Relaxed structures: Fd-3m LaRh2(100) on P63mc MgTe(11-20)

2 cells of LaRh2(100) on 1 of MgTe(11-20), with [010] along [0001]; the film is strained by +3.4% and −2.5% in the plane and −0.3% along its normal. The learned potential PET-MAD placed the film on the substrate, for up to three pairs of terminations. DFT then relaxed up to 6 Å on each side of the interface, with the rest of the substrate held and the rest of the film rigid, and the same atoms of each slab alone.

The interface (14 La, 16 Mg, 28 Rh and 16 Te atoms), relaxed in r2SCAN+rVV10:
74
Lattice="7.4361 0 0 0 7.8884 0 0 0 43.2" pbc="T T F"
Te 4.574 1.471 6.856
Te 0.86 6.427 6.859
Mg 7.114 0.871 7.577
Mg 3.399 7.025 7.579
Mg 3.771 2.609 9.241
Mg 0.056 5.284 9.239
Te 0.951 2.617 9.312
Te 4.671 5.275 9.309
Mg 0.02 1.315 11.589
Te 4.665 1.315 11.589
Te 0.947 6.574 11.589
Mg 3.738 6.574 11.589
Te 0.947 2.63 13.866
Mg 3.738 2.63 13.866
Mg 0.02 5.259 13.866
Te 4.665 5.259 13.866
Mg 0.02 1.315 16.143
Te 4.665 1.315 16.143
Te 0.947 6.574 16.143
Mg 3.738 6.574 16.143
Te 1.007 2.592 18.359
Mg 3.791 2.721 18.432
Te 4.739 5.333 18.379
Mg 0.097 5.214 18.47
Mg 7.382 1.029 20.393
Mg 3.683 6.892 20.411
Te 4.735 1.624 20.838
Te 0.989 6.374 20.872
Te 1.172 2.175 22.547
Te 4.846 5.763 22.634
Mg 7.381 4.52 23.203
Mg 3.67 0.503 23.318
Rh 5.658 2.319 23.398
Rh 1.937 6.34 23.488
La 7.068 7.673 24.186
La 3.303 3.632 24.391
Rh 0.428 2.41 25.206
Rh 4.163 6.351 25.185
Rh 6.043 4.421 25.508
Rh 2.313 0.48 25.557
La 4.993 1.469 26.337
La 1.217 5.47 26.345
Rh 2.153 2.598 27.244
Rh 5.877 6.546 27.224
Rh 0.28 0.643 27.258
Rh 4.013 4.578 27.262
La 6.798 3.553 28.219
La 3.086 7.494 28.226
Rh 5.881 0.602 29.163
Rh 4.019 2.58 29.155
Rh 2.163 4.547 29.163
Rh 0.302 6.524 29.155
La 1.234 1.591 30.112
La 4.952 5.535 30.112
Rh 4.024 0.607 31.066
Rh 5.877 2.578 31.06
Rh 0.306 4.551 31.066
Rh 2.159 6.522 31.06
La 3.037 3.624 32.022
La 6.755 7.568 32.022
Rh 2.172 0.562 33.006
Rh 0.305 2.588 32.986
Rh 5.89 4.506 33.006
Rh 4.023 6.533 32.986
La 4.868 1.708 33.917
La 1.15 5.653 33.917
Rh 0.221 0.678 34.809
Rh 2.201 2.559 34.768
Rh 3.939 4.622 34.809
Rh 5.919 6.503 34.768
La 6.873 3.61 36.08
La 3.155 7.555 36.08
Rh 5.447 0.597 36.385
Rh 1.729 4.541 36.385

The strained slab of Fd-3m LaRh2(100) alone (14 La and 28 Rh atoms), relaxed in r2SCAN+rVV10:
42
Lattice="7.4361 0 0 0 7.8884 0 0 0 25.6" pbc="T T F"
Rh 5.434 2.62 6.545
Rh 1.716 6.564 6.545
La 3.186 3.489 6.839
La 6.904 7.433 6.839
Rh 0.228 2.518 8.094
Rh 3.946 6.462 8.094
Rh 2.241 0.639 8.158
Rh 5.959 4.583 8.158
La 4.902 1.471 9.033
La 1.184 5.415 9.033
Rh 0.326 0.594 9.935
Rh 2.187 2.622 9.906
Rh 4.045 4.538 9.935
Rh 5.905 6.566 9.906
La 6.795 3.52 10.907
La 3.077 7.464 10.907
Rh 4.045 2.587 11.844
Rh 0.327 6.531 11.844
Rh 5.906 0.609 11.852
Rh 2.188 4.553 11.852
La 1.259 1.598 12.801
La 4.977 5.542 12.801
Rh 5.903 2.585 13.749
Rh 2.185 6.529 13.749
Rh 4.05 0.613 13.755
Rh 0.332 4.558 13.755
La 3.062 3.631 14.711
La 6.78 7.575 14.711
Rh 2.197 0.569 15.695
Rh 0.33 2.595 15.676
Rh 5.915 4.513 15.695
Rh 4.048 6.539 15.676
La 4.894 1.715 16.606
La 1.175 5.659 16.606
Rh 0.247 0.685 17.498
Rh 2.227 2.565 17.457
Rh 3.965 4.629 17.498
Rh 5.945 6.51 17.457
La 6.898 3.617 18.769
La 3.18 7.561 18.769
Rh 5.473 0.604 19.074
Rh 1.754 4.548 19.074

The interface (14 La, 16 Mg, 28 Rh and 16 Te atoms), relaxed in r2SCAN+rVV10:
74
Lattice="7.4361 0 0 0 7.8884 0 0 0 44.8" pbc="T T F"
Te 4.574 1.471 7.289
Te 0.86 6.427 7.292
Mg 7.114 0.871 8.01
Mg 3.399 7.025 8.012
Te 0.951 2.617 9.746
Mg 3.771 2.609 9.675
Mg 0.056 5.284 9.672
Te 4.671 5.275 9.743
Mg 0.02 1.315 12.022
Te 4.665 1.315 12.022
Te 0.947 6.574 12.022
Mg 3.738 6.574 12.022
Te 0.947 2.63 14.299
Mg 3.738 2.63 14.299
Mg 0.02 5.259 14.299
Te 4.665 5.259 14.299
Mg 0.02 1.315 16.576
Te 4.665 1.315 16.576
Te 0.947 6.574 16.576
Mg 3.738 6.574 16.576
Te 1.008 2.575 18.838
Mg 0.044 5.201 18.823
Te 4.685 5.312 18.842
Mg 3.821 2.655 18.924
Mg 3.719 6.911 20.904
Mg 7.414 1.112 20.976
Te 0.939 6.413 21.173
Te 4.74 1.561 21.329
Te 1.466 2.322 23.069
Mg 7.229 4.677 23.089
Te 4.418 5.622 23.231
Mg 5.02 2.193 24.564
Rh 0.255 3.115 25.214
Rh 2.388 1.276 25.253
Rh 5.831 4.957 25.269
Rh 4.429 7.359 25.256
La 7.255 7.774 25.565
La 2.844 4.414 25.8
Rh 0.368 5.197 27.041
Rh 2.356 7.178 27.009
Rh 4.199 1.322 27.112
Rh 5.984 3.164 27.14
La 1.332 2.182 27.927
La 5.102 6.223 27.924
Rh 4.129 3.277 28.932
Rh 2.313 5.195 28.893
Rh 0.433 7.213 28.854
Rh 6.012 1.238 28.958
La 3.216 0.256 29.877
La 6.971 4.238 29.871
Rh 0.441 1.252 30.821
Rh 2.306 3.226 30.827
Rh 4.159 5.197 30.821
Rh 6.024 7.17 30.827
La 5.092 2.238 31.774
La 1.374 6.182 31.774
Rh 2.336 1.27 32.737
Rh 0.449 3.218 32.745
Rh 6.054 5.214 32.737
Rh 4.167 7.162 32.745
La 7.002 0.331 33.627
La 3.284 4.275 33.627
Rh 5.936 3.198 34.569
Rh 2.218 7.143 34.569
Rh 4.153 1.156 34.714
Rh 0.434 5.101 34.714
La 1.472 2.33 35.535
La 5.191 6.274 35.535
Rh 6.149 1.328 36.525
Rh 4.057 3.238 36.487
Rh 2.431 5.272 36.525
Rh 0.339 7.183 36.487
La 6.394 3.66 37.507
La 2.676 7.604 37.507

The strained slab of Fd-3m LaRh2(100) alone (14 La and 28 Rh atoms), relaxed in r2SCAN+rVV10:
42
Lattice="7.4361 0 0 0 7.8884 0 0 0 25.6" pbc="T T F"
Rh 2.169 1.202 6.761
Rh 0.628 3.358 6.759
Rh 5.887 5.146 6.761
Rh 4.347 7.302 6.759
La 6.976 0.307 6.994
La 3.258 4.251 6.994
Rh 4.19 1.362 8.44
Rh 6.039 3.187 8.429
Rh 0.472 5.306 8.44
Rh 2.321 7.131 8.429
La 1.402 2.278 9.337
La 5.12 6.223 9.337
Rh 6.073 1.243 10.248
Rh 2.355 5.188 10.248
Rh 4.174 3.317 10.251
Rh 0.456 7.261 10.251
La 3.259 0.302 11.219
La 6.977 4.246 11.219
Rh 0.465 1.289 12.198
Rh 2.33 3.263 12.204
Rh 4.183 5.234 12.198
Rh 6.048 7.207 12.204
La 5.116 2.275 13.151
La 1.398 6.219 13.151
Rh 2.36 1.307 14.114
Rh 0.473 3.255 14.121
Rh 6.077 5.251 14.114
Rh 4.191 7.199 14.121
La 7.026 0.368 15.004
La 3.308 4.312 15.004
Rh 5.959 3.235 15.946
Rh 2.241 7.179 15.946
Rh 4.176 1.193 16.091
Rh 0.458 5.138 16.091
La 1.496 2.366 16.911
La 5.214 6.311 16.911
Rh 6.173 1.365 17.901
Rh 4.081 3.275 17.864
Rh 2.455 5.309 17.901
Rh 0.363 7.22 17.864
La 6.418 3.697 18.883
La 2.7 7.641 18.883

The interface (14 La, 16 Mg, 28 Rh and 16 Te atoms), relaxed in r2SCAN+rVV10:
74
Lattice="7.4361 0 0 0 7.8884 0 0 0 44.8" pbc="T T F"
Te 4.574 1.471 7.196
Te 0.86 6.427 7.199
Mg 7.114 0.871 7.917
Mg 3.399 7.025 7.919
Mg 3.771 2.609 9.582
Mg 0.056 5.284 9.579
Te 4.671 5.275 9.65
Te 0.951 2.617 9.653
Mg 0.02 1.315 11.929
Te 4.665 1.315 11.929
Te 0.947 6.574 11.929
Mg 3.738 6.574 11.929
Te 0.947 2.63 14.206
Mg 3.738 2.63 14.206
Mg 0.02 5.259 14.206
Te 4.665 5.259 14.206
Mg 0.02 1.315 16.483
Te 4.665 1.315 16.483
Te 0.947 6.574 16.483
Mg 3.738 6.574 16.483
Te 0.959 2.685 18.698
Mg 3.73 2.729 18.665
Mg 0.029 5.314 18.844
Te 4.669 5.33 18.787
Mg 0.049 1.198 20.837
Te 4.702 1.409 20.851
Mg 3.671 6.728 20.973
Te 0.901 6.443 21.279
Te 0.773 2.34 23.267
Te 4.574 6.103 23.567
La 4.295 1.645 24.067
Mg 7.354 7.34 24.1
Mg 1.958 5.017 24.264
La 6.137 4.611 26.009
Rh 4.364 2.127 26.317
Rh 0.773 6.2 26.314
La 0.904 1.797 26.428
Rh 6.17 0.099 26.525
Rh 2.35 4.008 26.672
La 3.479 6.889 27.234
Rh 4.459 3.996 28.359
Rh 6.318 5.974 28.375
Rh 2.793 1.88 28.479
Rh 0.789 7.827 28.461
La 5.569 1.167 29.205
La 1.507 4.736 29.206
Rh 6.315 3.947 30.249
Rh 4.452 5.937 30.213
Rh 0.812 1.952 30.259
Rh 2.662 7.82 30.273
La 3.576 2.945 31.196
La 7.294 6.889 31.196
Rh 6.367 1.961 32.149
Rh 0.783 3.932 32.144
Rh 2.648 5.905 32.149
Rh 4.501 7.876 32.144
La 1.713 0.977 33.152
La 5.431 4.921 33.152
Rh 6.351 0.012 34.068
Rh 4.517 1.922 34.076
Rh 2.633 3.957 34.068
Rh 0.799 5.867 34.076
La 7.285 2.942 35.048
La 3.567 6.886 35.048
Rh 2.67 2.013 35.937
Rh 4.472 3.876 35.939
Rh 6.388 5.957 35.937
Rh 0.754 7.82 35.939
La 5.425 0.971 37.261
La 1.707 4.915 37.261
Rh 2.729 0.013 37.627
Rh 0.708 1.922 37.632
Rh 6.447 3.957 37.627
Rh 4.426 5.866 37.632

The strained slab of Fd-3m LaRh2(100) alone (14 La and 28 Rh atoms), relaxed in r2SCAN+rVV10:
42
Lattice="7.4361 0 0 0 7.8884 0 0 0 26.88" pbc="T T F"
La 5.051 0.772 6.808
La 1.247 1.631 8.426
La 6.14 4.616 8.401
Rh 4.473 2.097 8.738
Rh 6.287 7.788 8.793
Rh 2.385 3.85 8.873
Rh 0.877 6.015 8.926
La 3.531 6.904 9.92
Rh 4.432 4.041 10.702
Rh 0.765 0.027 10.814
Rh 2.708 1.949 10.823
Rh 6.358 5.977 10.832
La 5.655 1.313 11.502
La 1.453 4.67 11.536
Rh 2.656 0.005 12.646
Rh 4.422 5.945 12.621
Rh 0.802 1.979 12.682
Rh 6.28 3.98 12.659
La 3.542 2.984 13.584
La 7.26 6.928 13.584
Rh 4.467 0.027 14.532
Rh 6.333 2 14.538
Rh 0.749 3.971 14.532
Rh 2.614 5.944 14.538
La 1.679 1.015 15.54
La 5.397 4.96 15.54
Rh 6.317 0.051 16.456
Rh 4.483 1.961 16.465
Rh 2.599 3.995 16.456
Rh 0.765 5.905 16.465
La 7.251 2.98 17.437
La 3.533 6.925 17.437
Rh 2.636 2.051 18.325
Rh 4.438 3.914 18.327
Rh 6.354 5.996 18.325
Rh 0.72 7.858 18.327
La 5.391 1.01 19.65
La 1.673 4.954 19.65
Rh 2.695 0.051 20.015
Rh 0.674 1.96 20.02
Rh 6.413 3.995 20.015
Rh 4.392 5.904 20.02
